Relaxed crystal structures

Cu9Au2Ge (P4/mmm), relaxed in r2SCAN:
{"group": "P4/mmm", "cell": {"a": 3.732, "c": 11.022}, "sites": [["Cu", "1a", 0, 0, 0], ["Cu", "2e", 0, 0.5, 0.5], ["Cu", "2g", 0, 0, 0.3285], ["Cu", "4i", 0, 0.5, 0.1594], ["Au", "2h", 0.5, 0.5, 0.332], ["Ge", "1c", 0.5, 0.5, 0]]}

Cu5Au4Al (P-1), relaxed in r2SCAN:
{"group": "P-1", "cell": {"a": 4.572, "b": 5.38, "c": 6.253, "alpha": 76.23, "beta": 74.31, "gamma": 77.93}, "sites": [["Cu", "1a", 0, 0, 0], ["Cu", "2i", 0.2158, 0.2858, 0.6107], ["Cu", "2i", 0.4064, 0.0939, 0.1917], ["Au", "2i", 0.1882, 0.7976, 0.6147], ["Au", "2i", 0.374, 0.6062, 0.2025], ["Al", "1c", 0, 0.5, 0]]}

Cu3Au2 (I4/mmm), relaxed in r2SCAN:
{"group": "I4/mmm", "cell": {"a": 2.84, "c": 17.269}, "sites": [["Cu", "2a", 0, 0, 0], ["Cu", "4e", 0, 0, 0.2077], ["Au", "4e", 0, 0, 0.3958]]}

Cu7Au3 (C2/m), relaxed in r2SCAN:
{"group": "C2/m", "cell": {"a": 13.625, "b": 3.771, "c": 5.314, "beta": 102.25}, "sites": [["Cu", "2a", 0, 0, 0], ["Cu", "4i", 0.1996, 0, 0.601], ["Cu", "4i", 0.4006, 0, 0.6935], ["Cu", "4i", 0.4032, 0, 0.1965], ["Au", "2c", 0, 0, 0.5], ["Au", "4i", 0.1953, 0, 0.1103]]}

Cu8Au2Si (C2/m), relaxed in r2SCAN:
{"group": "C2/m", "cell": {"a": 13.281, "b": 3.746, "c": 5.849, "beta": 106.33}, "sites": [["Cu", "4i", 0.0836, 0, 0.4357], ["Cu", "4i", 0.1696, 0, 0.9052], ["Cu", "4i", 0.368, 0, 0.8353], ["Cu", "4i", 0.4624, 0, 0.2719], ["Au", "4i", 0.2796, 0, 0.3528], ["Si", "2a", 0, 0, 0]]}

Cu2Au (P-3m1), relaxed in r2SCAN:
{"group": "P-3m1", "cell": {"a": 2.754, "c": 6.328}, "sites": [["Au", "1a", 0, 0, 0], ["Cu", "2d", "1/3", "2/3", 0.3499]]}

Cu5Au4Al (P4/m), relaxed in r2SCAN:
{"group": "P4/m", "cell": {"a": 6.203, "c": 3.693}, "sites": [["Cu", "1a", 0, 0, 0], ["Al", "1d", 0.5, 0.5, 0.5], ["Cu", "4j", 0.2067, 0.4064, 0], ["Au", "4k", 0.1153, 0.6987, 0.5]]}
